Relaxed point defects in AlAgBe2O4 (P-3m1)

Each is one defect in a periodic cell, named by the atoms that it adds and removes. Nearby atoms may have rearranged, and its site needn't be the most stable one. Unless it was free, the lattice is the bulk crystal's, which may come from another functional.

One interstitial Ag atom (Ag13Al12Be24O48, charge +1), loosely relaxed in r2SCAN+rVV10:
97
Lattice="8.3558 4.8242 0 0 9.6485 0 0 0 10.4773" pbc="T T T"
O 2.772 1.646 0.938
O 1.352 8.835 0.94
O 4.192 8.835 0.938
O 1.377 4.032 0.979
O 4.164 4.031 0.979
O 6.944 4.025 0.98
O 2.767 6.428 0.976
O 5.564 6.431 0.971
O 8.332 6.445 0.985
O 6.96 8.849 0.972
O 5.564 11.273 0.977
O 8.338 11.262 0.98
Be 2.825 1.631 2.512
Be 1.393 8.797 2.513
Be 1.386 4.034 2.606
Be 4.168 4.018 2.606
Be 6.947 4.018 2.607
Be 2.781 6.432 2.592
Be 5.57 6.423 2.589
Be 8.329 6.447 2.6
Be 4.209 8.825 2.556
Be 6.97 8.847 2.589
Be 5.567 11.258 2.592
Be 8.353 11.264 2.606
O 2.834 9.619 2.835
O 4.186 7.22 3.04
O 5.587 9.648 3.041
O 1.379 2.427 3.102
O 0.002 4.844 3.105
O 2.78 4.827 3.111
O 5.554 4.811 3.104
O 8.335 4.827 3.105
O 1.396 7.247 3.093
O 6.952 7.242 3.106
O 4.169 12.05 3.092
O 6.956 12.062 3.112
Ag 1.916 10.156 4.568
Ag 4.296 6.948 5.126
Ag 5.878 9.686 5.126
Ag 5.44 4.641 5.229
Ag 2.769 4.832 5.228
Ag 0.098 5.027 5.23
Ag 6.942 7.247 5.228
Ag 1.466 7.398 5.23
Ag 4.073 11.912 5.231
Ag 6.951 12.067 5.228
Ag 1.235 2.71 5.332
Ag 8.02 4.808 5.332
Ag 3.638 9.149 5.902
O 2.758 4.836 7.347
O 6.938 12.075 7.345
O 1.352 2.444 7.418
O 4.142 2.417 7.367
O 5.536 4.82 7.355
O 8.305 4.841 7.417
O 4.159 7.237 7.358
O 6.942 7.247 7.352
O 1.368 7.262 7.367
O 5.56 9.662 7.357
O 8.34 9.678 7.355
O 2.701 9.694 7.625
Be 1.327 0.84 7.904
Be 2.756 3.232 7.867
Be 5.542 3.224 7.853
Be 1.37 5.646 7.853
Be 4.151 5.63 7.852
Be 6.923 5.641 7.87
Be 2.711 8.033 7.949
Be 5.566 8.041 7.861
Be 8.323 8.066 7.87
Be 4.145 10.518 7.949
Be 6.947 10.471 7.852
Be 8.326 12.879 7.868
O 1.345 0.829 9.522
O 2.771 3.237 9.483
O 5.556 3.227 9.479
O 1.375 5.633 9.48
O 4.16 5.631 9.48
O 6.934 5.64 9.488
O 2.765 8.02 9.522
O 5.562 8.044 9.475
O 8.329 8.058 9.488
O 4.184 10.478 9.521
O 6.95 10.464 9.479
O 8.329 12.865 9.483
Al 1.367 2.432 10.467
Al 4.17 2.435 10.468
Al 2.769 4.832 10.468
Al 5.553 4.83 10.468
Al 8.325 4.834 10.469
Al 1.367 7.229 10.469
Al 4.17 7.232 10.469
Al 6.946 7.244 10.469
Al 2.768 9.657 10.469
Al 5.569 9.655 10.469
Al 8.34 9.659 10.468
Al 6.947 12.068 10.468

One interstitial Be atom (Ag12Al12Be25O48, charge +2), loosely relaxed in r2SCAN+rVV10:
97
Lattice="8.3558 4.8242 0 0 9.6485 0 0 0 10.4773" pbc="T T T"
Al 1.408 2.425 0.031
Al 4.185 2.418 0.01
Al 0.002 4.819 0.009
Al 2.787 4.825 0.016
Al 5.558 4.832 0.031
Al 1.395 7.223 0.032
Al 4.175 7.244 0.01
Al 6.952 7.249 0.032
Al 2.803 9.656 0.031
Al 5.573 9.65 0.016
Al 6.965 12.049 0.031
O 0.003 1.562 1.006
O 2.781 1.606 1.007
O 1.389 4.019 1.011
O 4.186 4.02 1.011
O 7.006 4.046 1.006
O 0.001 6.441 1.007
O 2.787 6.44 1.008
O 5.578 6.43 1.006
O 4.175 8.845 1.011
O 6.97 8.844 1.01
O 1.354 8.872 1.007
O 5.574 11.266 1.01
Be 0.001 0.002 1.391
Be 2.795 1.615 2.638
Be 1.396 4.049 2.643
Be 4.155 4.014 2.642
Be 0.001 6.425 2.638
Be 2.806 6.42 2.641
Be 5.562 6.441 2.638
Be 4.202 8.837 2.643
Be 6.96 8.873 2.642
Be 5.551 11.244 2.642
Be 6.855 3.962 2.698
Be 8.354 6.562 2.694
Be 1.503 8.783 2.694
O 8.354 4.827 3.001
O 1.393 2.426 3.129
O 4.171 2.411 3.134
O -0.001 4.835 3.134
O 2.785 4.827 3.13
O 5.559 4.824 3.128
O 1.402 7.232 3.128
O 4.184 7.235 3.131
O 6.961 7.252 3.127
O 2.795 9.647 3.127
O 5.571 9.653 3.13
O 6.954 12.058 3.13
Ag 1.396 2.431 5.236
Ag 5.555 4.821 5.235
Ag 1.411 7.223 5.235
Ag 6.96 7.257 5.235
Ag 2.807 9.644 5.236
Ag 6.951 12.053 5.235
Ag 0.001 0.003 5.268
Ag 0.002 4.825 5.264
Ag 2.786 4.826 5.259
Ag 4.178 7.239 5.264
Ag 5.572 9.653 5.259
Ag 4.183 12.061 5.263
O 1.408 2.435 7.344
O 5.547 4.824 7.347
O 1.412 7.214 7.347
O 6.955 7.261 7.347
O 2.816 9.648 7.347
O 6.953 12.04 7.344
O 0.004 4.82 7.39
O 2.789 4.825 7.384
O 4.177 7.24 7.391
O 5.575 9.65 7.384
O 4.187 12.064 7.389
O 0.004 9.649 7.553
Be 6.812 5.719 7.766
Be 0.005 7.865 7.764
Be 1.549 10.54 7.766
Be 0.002 3.228 7.864
Be 2.81 3.239 7.873
Be 5.564 3.213 7.864
Be 1.405 5.6 7.875
Be 4.151 5.638 7.875
Be 2.798 8.035 7.865
Be 5.552 8.063 7.874
Be 6.958 10.424 7.874
Be 4.211 10.461 7.874
O 1.493 0.863 9.431
O 6.866 5.688 9.43
O 0.002 7.928 9.428
Al 0.002 9.648 9.39
O 0.001 3.181 9.509
O 2.794 3.223 9.506
O 5.604 3.236 9.509
O 1.396 5.622 9.508
O 4.171 5.634 9.509
O 5.566 8.048 9.507
O 2.754 8.06 9.509
O 6.964 10.446 9.508
O 4.188 10.458 9.508

One interstitial Be atom (Ag12Al12Be25O48, charge +1, atomic moments summing to 0.8 μB), loosely relaxed in r2SCAN+rVV10:
97
Lattice="8.3558 4.8242 0 0 9.6485 0 0 0 10.4773" pbc="T T T"
Al 1.408 2.422 0.03
Al 4.186 2.418 0.01
Al 0.002 4.819 0.009
Al 2.787 4.826 0.015
Al 5.559 4.834 0.03
Al 1.394 7.224 0.03
Al 4.174 7.244 0.01
Al 6.952 7.247 0.03
Al 2.8 9.657 0.03
Al 5.572 9.65 0.015
Al 6.966 12.048 0.03
O 0.002 1.565 0.985
O 2.788 1.61 1.002
O 1.391 4.02 1.003
O 4.184 4.02 1.003
O 7.004 4.045 0.985
O 0.002 6.433 1.002
O 2.787 6.439 1.002
O 5.572 6.435 1.002
O 4.176 8.845 1.004
O 6.969 8.844 1.003
O 1.356 8.869 0.986
O 5.573 11.263 1.003
Be 0.001 0.002 1.375
Be 2.794 1.616 2.634
Be 1.396 4.042 2.637
Be 4.16 4.017 2.637
Be 0 6.425 2.634
Be 2.8 6.423 2.637
Be 5.562 6.441 2.633
Be 4.196 8.841 2.638
Be 6.96 8.866 2.637
Be 5.556 11.247 2.637
Be -0.001 1.721 2.692
Be 6.869 3.969 2.693
Be 1.488 8.792 2.693
O 8.355 4.828 2.931
O 1.395 2.43 3.103
O 4.174 2.413 3.129
O -0.001 4.832 3.129
O 2.785 4.827 3.124
O 5.555 4.824 3.103
O 1.403 7.228 3.103
O 4.181 7.237 3.128
O 6.958 7.255 3.103
O 2.799 9.648 3.104
O 5.57 9.653 3.124
O 6.952 12.054 3.103
Ag 1.393 2.4 5.236
Ag 5.582 4.836 5.236
Ag 1.385 7.244 5.237
Ag 6.962 7.228 5.236
Ag 2.779 9.655 5.237
Ag 6.98 12.071 5.236
Ag 0.003 0.002 5.271
Ag 4.171 2.409 5.264
Ag 0.001 4.836 5.264
Ag 2.789 4.828 5.259
Ag 4.188 7.234 5.264
Ag 5.572 9.646 5.259
O 1.409 2.44 7.371
O 0.004 4.824 7.394
O 2.789 4.825 7.389
O 5.545 4.822 7.371
O 1.414 7.212 7.372
O 4.181 7.238 7.395
O 6.955 7.265 7.371
O 2.819 9.646 7.372
O 5.575 9.65 7.388
O 6.95 12.037 7.37
O 4.183 12.062 7.394
O 0.004 9.649 7.639
Be 6.833 5.707 7.772
Be 0.004 7.888 7.771
Be 1.529 10.53 7.772
Be 0.003 3.228 7.867
Be 2.803 3.235 7.876
Be 1.405 5.608 7.876
Be 4.158 5.633 7.877
Be 2.799 8.035 7.867
Be 5.56 8.06 7.876
Be 6.958 10.432 7.876
Be 4.204 10.456 7.876
Be 5.565 12.86 7.867
Al 0.001 0.001 9.439
O 1.499 0.866 9.446
O 6.859 5.692 9.446
O 0.002 7.921 9.445
O 0.002 3.188 9.513
O 2.795 3.225 9.512
O 5.598 3.233 9.513
O 1.396 5.62 9.512
O 4.169 5.635 9.512
O 5.564 8.049 9.512
O 2.761 8.057 9.513
O 6.963 10.444 9.512
O 4.19 10.459 9.512

One interstitial Al atom (Ag12Al13Be24O48, charge +3), relaxed in r2SCAN+rVV10:
97
Lattice="8.3558 4.8242 0 0 9.6485 0 0 0 10.4773" pbc="T T T"
Al 4.179 2.414 0.014
Al 1.416 2.452 0.013
Al 0.001 4.826 0.014
Al 2.787 4.826 0.014
Al 5.528 4.826 0.014
Al 1.417 7.201 0.013
Al 4.179 7.238 0.014
Al 6.944 7.277 0.013
Al 2.83 9.651 0.013
Al 5.573 9.651 0.014
Al 6.943 12.024 0.014
O 2.761 1.596 0.998
O 1.393 4.032 1.001
O 4.172 4.016 1.001
O 2.796 6.431 1.002
O 5.598 6.42 0.998
O 0.002 6.464 0.998
O 4.187 8.84 1.001
O 6.966 8.856 1.002
O 5.563 11.255 1.002
O 0.002 1.692 1.055
O 6.894 3.981 1.054
O 1.464 8.807 1.053
Al 0 0.002 1.359
Be 2.803 1.62 2.639
Be 4.131 4.01 2.635
Be 1.405 4.071 2.635
Be 0.001 6.415 2.638
Be 2.82 6.402 2.635
Be 5.553 6.445 2.638
Be 4.224 8.834 2.635
Be 6.951 8.895 2.635
Be 5.535 11.225 2.635
Be 0 1.867 2.764
Be 6.74 3.894 2.764
Be 1.611 8.721 2.766
O 0.003 0.003 3.083
O 4.17 2.412 3.121
O 1.411 2.452 3.147
O 2.785 4.827 3.126
O 5.529 4.826 3.145
O 1.413 7.205 3.145
O 4.184 7.236 3.119
O 6.943 7.276 3.145
O 2.825 9.65 3.145
O 5.569 9.651 3.126
O 8.355 9.66 3.12
O 6.94 12.029 3.147
Ag 0.002 0.002 5.251
Ag 1.404 2.43 5.252
Ag 4.18 2.414 5.253
Ag 0.001 4.827 5.253
Ag 2.788 4.825 5.253
Ag 5.552 4.828 5.252
Ag 1.405 7.222 5.253
Ag 4.179 7.237 5.253
Ag 6.954 7.255 5.252
Ag 2.807 9.65 5.253
Ag 5.574 9.654 5.253
Ag 6.956 12.045 5.253
O 1.418 2.447 7.358
O 0.004 4.817 7.386
O 2.789 4.825 7.38
O 5.533 4.826 7.36
O 1.416 7.2 7.361
O 4.175 7.241 7.387
O 6.945 7.272 7.36
O 0.004 9.648 7.42
O 5.575 9.649 7.38
O 2.83 9.65 7.36
O 6.948 12.025 7.359
O 4.189 12.065 7.385
Be 6.745 5.757 7.74
Be 0.004 7.787 7.739
Be 1.617 10.58 7.739
Be 0.003 3.237 7.865
Be 5.556 3.207 7.866
Be 2.823 3.251 7.869
Be 1.408 5.582 7.87
Be 4.134 5.643 7.869
Be 2.806 8.031 7.866
Be 5.539 8.075 7.87
Be 6.955 10.406 7.869
Be 4.228 10.466 7.87
Al 0.002 0.001 9.145
O 1.465 0.847 9.448
O 6.894 5.671 9.449
O 0.001 7.96 9.449
O 0.002 3.189 9.505
O 2.796 3.222 9.502
O 5.597 3.233 9.506
O 1.392 5.62 9.503
O 4.172 5.636 9.502
O 5.563 8.046 9.503
O 2.762 8.057 9.506
O 6.966 10.445 9.502
O 4.187 10.461 9.503

One interstitial Al atom (Ag12Al13Be24O48, charge +2, atomic moments summing to 0.8 μB), loosely relaxed in r2SCAN+rVV10:
97
Lattice="8.3558 4.8242 0 0 9.6485 0 0 0 10.4773" pbc="T T T"
Al 4.18 2.414 0.014
Al 1.417 2.453 0.013
Al 0.002 4.826 0.013
Al 2.787 4.826 0.014
Al 5.526 4.826 0.013
Al 1.417 7.199 0.013
Al 4.18 7.239 0.014
Al 6.942 7.278 0.013
Al 2.832 9.651 0.013
Al 5.572 9.651 0.014
Al 6.942 12.023 0.013
O 2.768 1.599 0.998
O 0.002 1.689 1.033
O 1.394 4.034 1
O 4.169 4.016 1
O 6.896 3.983 1.033
O 2.798 6.428 0.999
O 5.591 6.423 0.997
O 0.002 6.457 0.997
O 1.463 8.807 1.033
O 4.19 8.84 1
O 6.965 8.859 0.999
O 5.562 11.253 1
Al 0.002 0.002 1.302
Be 2.802 1.621 2.639
Be 4.141 4.015 2.635
Be 1.403 4.059 2.635
Be 0 6.415 2.638
Be 2.81 6.408 2.635
Be 5.553 6.445 2.638
Be 4.214 8.839 2.635
Be 6.951 8.883 2.635
Be 5.545 11.232 2.636
Be 6.776 3.916 2.772
Be 8.355 6.65 2.772
Be 1.578 8.74 2.774
O -0.001 0.003 2.998
O 1.412 2.45 3.121
O 4.174 2.414 3.119
O 2.784 4.827 3.122
O 5.529 4.828 3.121
O 1.411 7.204 3.122
O 4.18 7.238 3.118
O 6.941 7.274 3.121
O 2.825 9.653 3.122
O 5.569 9.652 3.122
O 8.355 9.655 3.119
O 6.943 12.029 3.121
Ag 0.001 0.003 5.251
Ag 1.394 2.415 5.255
Ag 4.18 2.414 5.256
Ag 0.003 4.826 5.255
Ag 2.786 4.825 5.256
Ag 5.572 4.827 5.254
Ag 1.396 7.238 5.255
Ag 4.18 7.24 5.255
Ag 6.965 7.24 5.254
Ag 2.789 9.651 5.255
Ag 5.572 9.651 5.256
Ag 6.965 12.063 5.254
O 1.416 2.447 7.384
O 0.004 4.822 7.388
O 2.789 4.824 7.385
O 5.534 4.824 7.383
O 1.418 7.202 7.385
O 4.18 7.238 7.389
O 6.948 7.273 7.384
O 2.83 9.648 7.384
O 5.575 9.649 7.385
O 6.947 12.027 7.384
O 4.185 12.062 7.387
O 0.005 9.648 7.5
Be 6.78 5.737 7.729
Be 0.004 7.827 7.729
Be 1.582 10.559 7.729
Be 0.003 3.237 7.865
Be 2.814 3.244 7.869
Be 1.408 5.593 7.869
Be 4.145 5.637 7.869
Be 2.806 8.031 7.866
Be 5.548 8.069 7.869
Be 6.956 10.418 7.869
Be 4.218 10.461 7.869
Be 5.557 12.855 7.865
Al 0.001 0.001 9.196
O 1.462 0.845 9.468
O 0.002 3.196 9.506
O 2.798 3.224 9.505
O 5.591 3.229 9.506
O 1.394 5.618 9.505
O 4.169 5.637 9.505
O 6.895 5.67 9.468
O 0.001 7.963 9.468
O 5.561 8.048 9.505
O 2.768 8.054 9.507
O 6.965 10.442 9.505
O 4.19 10.461 9.504

O in place of one Ag atom (Ag11Al12Be24O49, charge -1), loosely relaxed in r2SCAN+rVV10:
96
Lattice="8.3558 4.8242 0 0 9.6485 0 0 0 10.4773" pbc="T T T"
Al 2.781 4.818 0
Al 4.172 7.231 0
Al 5.567 9.642 0
Al 8.352 9.641 0
Al 4.175 12.055 0.001
O 1.389 4.013 0.989
O 4.174 4.014 0.989
O 2.78 6.426 0.989
O 5.563 6.427 0.99
O 8.352 6.423 0.994
O 1.387 8.84 0.993
O 4.173 8.839 0.989
O 6.959 8.837 0.989
O 8.351 11.246 0.991
O 2.785 11.252 0.991
O 5.568 11.25 0.989
O 6.961 13.663 0.995
Be 1.39 4.018 2.628
Be 4.169 4.014 2.628
Be 2.782 6.422 2.628
Be 5.566 6.425 2.625
Be 8.35 6.488 2.615
Be 1.441 8.807 2.615
Be 4.177 8.838 2.628
Be 6.955 8.842 2.628
Be 2.779 11.249 2.626
Be 5.564 11.246 2.629
Be 8.351 11.252 2.626
Be 6.906 13.633 2.616
O 1.385 2.407 3.102
O 2.78 4.817 3.103
O 5.563 4.816 3.099
O 1.391 7.23 3.098
O 4.174 7.23 3.104
O 6.96 7.233 3.099
O 2.781 9.64 3.099
O 5.565 9.643 3.103
O 8.351 9.644 3.105
O 4.171 12.053 3.105
O 6.955 12.055 3.101
O 8.35 14.465 3.078
O 8.349 14.463 4.597
Ag 1.342 2.314 5.25
Ag 2.779 4.813 5.248
Ag 4.176 7.231 5.247
Ag 5.566 9.642 5.248
Ag 8.354 9.644 5.248
Ag 4.172 12.055 5.248
Ag 7.013 12.138 5.248
Ag 5.663 4.825 5.25
Ag 7.005 7.145 5.25
Ag 1.34 7.312 5.25
Ag 2.682 9.649 5.25
O 1.386 2.405 7.381
O 2.782 4.817 7.384
O 5.568 4.813 7.383
O 1.393 7.231 7.384
O 4.177 7.227 7.383
O 6.964 7.23 7.383
O 2.781 9.638 7.383
O 5.567 9.642 7.384
O 8.353 9.644 7.383
O 4.172 12.052 7.383
O 6.957 12.056 7.38
O 8.352 14.465 7.406
Be 7.01 5.592 7.832
Be 1.338 10.415 7.832
Be 8.352 12.915 7.832
Be 2.774 3.204 7.852
Be 1.388 5.63 7.852
Be 4.183 5.617 7.852
Be 2.778 8.035 7.853
Be 5.575 8.028 7.852
Be 8.351 8.028 7.852
Be 4.166 10.441 7.853
Be 6.96 10.454 7.852
Be 5.571 12.86 7.852
O 2.782 3.21 9.496
O 1.388 5.62 9.495
O 4.172 5.622 9.496
O 6.953 5.626 9.504
O 2.779 8.035 9.499
O 5.565 8.035 9.496
O 8.352 8.031 9.499
O 1.393 10.449 9.505
O 4.175 10.447 9.496
O 6.959 10.445 9.496
O 5.568 12.858 9.498
O 8.351 12.851 9.503
Al 1.392 2.404 10.476
Al 5.566 4.821 10.476
Al 1.385 7.227 10.476
Al 6.955 7.228 10.476
Al 2.782 9.646 10.476
Al 6.962 12.052 10.475
Al 8.349 14.465 10.457

O in place of one Ag atom (Ag11Al12Be24O49, charge -3), loosely relaxed in r2SCAN+rVV10:
96
Lattice="8.3558 4.8242 0 0 9.6485 0 0 0 10.4773" pbc="T T T"
Al 0.005 0.006 0
Al 4.184 2.421 0
Al 5.58 4.83 0.013
Al 6.972 12.072 0.001
O 0.011 1.665 0.94
O 1.436 8.836 0.938
O 2.805 1.626 0.988
O 1.402 4.031 0.976
O 4.173 4.027 0.98
O 6.95 4.015 0.962
O 0.011 6.418 0.97
O 2.793 6.435 0.97
O 5.564 6.452 0.987
O 4.188 8.851 0.976
O 6.969 8.853 0.977
O 5.565 11.252 0.97
Be 0.016 1.572 2.592
Be 2.798 1.617 2.625
Be 1.404 4.027 2.622
Be 4.201 4.043 2.626
Be 5.578 6.429 2.627
Be 0.002 6.45 2.612
Be 2.771 6.453 2.619
Be 6.97 8.837 2.621
Be 1.357 8.882 2.599
Be 4.18 8.853 2.621
Be 5.599 11.269 2.612
Be 7.053 13.709 2.684
O 0.051 0.049 2.857
O 1.397 7.243 3.049
O 6.965 12.032 3.029
O 1.412 2.427 3.092
O 4.189 2.424 3.091
O 0.011 4.819 3.086
O 2.787 4.835 3.079
O 5.568 4.843 3.07
O 4.175 7.248 3.087
O 6.969 7.244 3.08
O 5.574 9.643 3.08
O 2.805 9.665 3.083
Ag 1.339 2.331 5.232
Ag 4.153 2.426 5.237
Ag 0.017 4.812 5.231
Ag 2.79 4.856 5.235
Ag 7.025 7.118 5.232
Ag 4.145 7.208 5.234
Ag 1.216 7.438 5.221
Ag 2.692 9.643 5.234
Ag 5.551 9.597 5.235
Ag 6.904 11.981 5.239
O 7.939 13.901 5.212
Ag 5.729 4.761 5.252
O 1.399 2.431 7.373
O 4.172 2.416 7.383
O 0.007 4.838 7.377
O 2.791 4.832 7.39
O 5.57 4.828 7.429
O 1.406 7.245 7.399
O 4.19 7.238 7.38
O 6.971 7.252 7.386
O 5.568 9.646 7.389
O 2.794 9.654 7.384
O 6.944 12.045 7.446
O 0.028 0.048 7.603
Be 0.002 3.226 7.841
Be 2.787 3.227 7.845
Be 1.4 5.657 7.842
Be 2.78 8.042 7.842
Be 5.581 8.041 7.846
Be 4.174 10.454 7.847
Be 8.349 12.95 7.811
Be 1.356 0.794 7.874
Be 4.202 5.624 7.854
Be 7.022 5.604 7.861
Be 6.964 10.479 7.859
Be 5.589 12.873 7.861
O 1.439 0.839 9.525
O 0.008 3.24 9.479
O 2.793 3.229 9.491
O 5.557 3.217 9.503
O 1.402 5.628 9.489
O 4.179 5.635 9.501
O 6.939 5.655 9.528
O 0.004 8.023 9.517
O 2.809 8.042 9.482
O 5.573 8.05 9.492
O 6.964 10.445 9.501
O 4.186 10.46 9.49
Al 1.403 2.427 10.471
Al 0.007 4.832 10.47
Al 2.793 4.834 10.473
Al 1.397 7.245 10.46
Al 4.184 7.242 10.473
Al 6.967 7.247 10.471
Al 2.796 9.656 10.472
Al 5.576 9.655 10.473

O in place of one Be atom (Ag12Al12Be23O49, charge +2), loosely relaxed in r2SCAN+rVV10:
96
Lattice="8.3558 4.8242 0 0 9.6485 0 0 0 10.4773" pbc="T T T"
Al 0.001 4.822 0.007
Al 5.578 4.829 0.014
Al 4.167 7.244 0.002
Al 2.784 9.651 0.006
Al 5.559 9.657 0.001
Al 6.963 12.047 0.001
O 0.016 1.613 0.967
O 2.773 1.622 0.984
O 1.397 4.003 0.986
O 4.186 4.025 0.985
O 0 6.424 0.988
O 2.786 6.432 0.983
O 5.59 6.446 1.004
O 4.171 8.849 0.988
O 6.963 8.826 1.001
O 1.375 8.852 0.996
O 5.571 11.258 0.983
O 6.984 13.678 1
O 0.084 1.634 2.312
Be 4.186 4.025 2.616
Be 1.412 4.075 2.615
Be 2.777 6.438 2.615
Be 5.516 6.433 2.641
Be 1.404 8.802 2.635
Be 4.162 8.849 2.619
Be 6.927 8.879 2.639
Be 5.558 11.25 2.615
Be 8.353 11.245 2.618
Be 2.839 11.25 2.615
Be 6.931 13.626 2.636
O 2.803 4.847 3.109
O 5.565 4.826 3.124
O 1.394 7.199 3.107
O 4.134 7.244 3.112
O 8.349 9.641 3.123
O 2.772 9.653 3.114
O 5.538 9.674 3.108
O 6.945 12.021 3.114
O 4.204 12.07 3.105
O 1.597 2.537 3.22
O 6.74 7.353 3.28
O 8.338 14.221 3.269
Ag 4.178 2.42 5.223
Ag 0.006 4.802 5.242
Ag 2.782 4.819 5.221
Ag 5.58 4.826 5.248
Ag 1.39 7.21 5.226
Ag 4.148 7.243 5.227
Ag 2.774 9.656 5.237
Ag 5.548 9.664 5.227
Ag 6.953 12.045 5.222
Ag 1.421 2.431 5.27
Ag 6.898 7.268 5.293
Ag 8.346 14.41 5.291
O 2.795 4.827 7.338
O 1.394 7.232 7.348
O 4.178 7.24 7.349
O 4.187 12.065 7.344
O 6.968 12.055 7.338
O 0.005 0.006 7.38
O 1.393 2.408 7.375
O 0.002 4.812 7.359
O 5.587 4.832 7.37
O 6.973 7.233 7.377
O 5.57 9.649 7.351
O 2.783 9.651 7.36
Be 2.807 3.224 7.83
Be 1.398 5.627 7.849
Be 0.006 8.02 7.839
Be 5.554 8.053 7.842
Be 4.178 10.456 7.849
Be 0.007 3.212 7.86
Be 5.577 3.219 7.852
Be 4.187 5.637 7.853
Be 6.971 5.629 7.869
Be 2.782 8.042 7.852
Be 6.958 10.444 7.852
Be 1.4 10.453 7.859
O 1.376 0.814 9.505
O 0 3.197 9.506
O 2.819 3.237 9.462
O 1.397 5.616 9.485
O 4.193 5.641 9.49
O 6.99 5.644 9.518
O 0 8.009 9.471
O 2.773 8.045 9.489
O 5.547 8.056 9.474
O 6.962 10.44 9.489
O 4.171 10.463 9.486
O 5.589 12.872 9.489
Al 1.469 2.455 10.401
Al 6.897 7.28 10.426
Al 0.006 9.568 10.42
Al 2.801 4.835 10.472
Al 1.395 7.222 10.476
Al 4.195 12.068 10.471

O in place of one Be atom (Ag12Al12Be23O49, charge -2), loosely relaxed in r2SCAN+rVV10:
96
Lattice="8.3558 4.8242 0 0 9.6485 0 0 0 10.4773" pbc="T T T"
Al 0 0.031 0.045
Al 1.361 2.394 0.045
Al 6.993 7.215 0.055
O 4.163 3.997 0.943
O 2.788 6.426 0.944
O 8.354 6.429 0.915
O 0.01 6.45 0.945
O 5.573 11.25 0.943
O 1.402 4.032 0.976
O 5.542 6.412 0.987
O 1.405 8.833 0.967
O 4.177 8.84 0.96
O 6.964 8.87 0.989
O 2.797 11.246 0.966
O 6.956 13.649 0.973
Be 2.792 1.612 2.63
Be 4.144 3.94 2.592
Be 1.434 4.015 2.637
Be 5.424 6.272 2.596
Be 2.79 6.425 2.586
Be 0.048 6.493 2.593
Be 1.389 8.827 2.632
Be 4.181 8.839 2.595
Be 7.025 9.042 2.6
Be 5.575 11.25 2.584
Be 6.983 13.63 2.634
O 5.489 4.665 3.058
O 2.839 4.864 3.062
O 0.09 4.963 3.06
O 1.46 7.207 3.063
O 4.154 7.234 3.063
O 2.803 9.633 3.084
O 5.558 9.665 3.062
O 4.231 12.009 3.061
O 6.951 11.987 3.062
O 1.681 2.553 3.205
O 0.018 9.318 3.206
O 6.709 6.525 3.426
O 7.428 7.795 3.44
Ag 0.008 0.004 5.208
Ag 1.402 2.409 5.206
Ag 0.015 4.819 5.194
Ag 2.796 4.815 5.191
Ag 5.588 4.828 5.193
Ag 1.398 7.238 5.192
Ag 4.193 7.236 5.201
Ag 2.784 9.65 5.203
Ag 5.575 9.638 5.202
Ag 4.181 12.054 5.193
Ag 6.97 12.06 5.193
Ag 6.979 7.241 5.467
O 2.785 4.819 7.348
O 1.395 7.238 7.349
O 2.789 9.644 7.343
O 4.176 12.053 7.347
O 6.966 12.059 7.349
O 1.38 2.408 7.356
O 0.003 4.826 7.353
O 5.57 4.817 7.351
O 8.351 4.833 7.355
O 4.187 7.233 7.361
O 5.575 9.638 7.362
O 6.96 7.232 7.495
Be 1.389 0.803 7.848
Be 2.774 3.205 7.838
Be 1.391 5.628 7.829
Be 4.18 5.617 7.833
Be 2.788 8.039 7.829
Be 0 8.051 7.839
Be 4.179 10.447 7.83
Be 6.97 10.451 7.835
Be 5.568 12.86 7.827
Be 0.008 3.224 7.884
Be 6.957 5.612 7.885
Be 5.57 8.037 7.888
O 0.004 3.248 9.488
O 2.771 3.202 9.468
O 1.394 5.633 9.461
O 4.175 5.617 9.465
O 6.935 5.601 9.489
O 2.794 8.038 9.46
O 5.576 8.032 9.51
O 0.001 8.053 9.47
O 1.412 10.439 9.463
O 4.18 10.44 9.461
O 6.968 10.453 9.466
O 5.565 12.855 9.46
Al 1.397 7.247 10.449
Al 4.168 12.046 10.448
Al 0.009 4.826 10.471
Al 2.777 4.812 10.452
Al 5.569 4.808 10.469
Al 4.178 7.227 10.461
Al 2.78 9.647 10.464
Al 5.575 9.645 10.462
Al 6.966 12.066 10.453
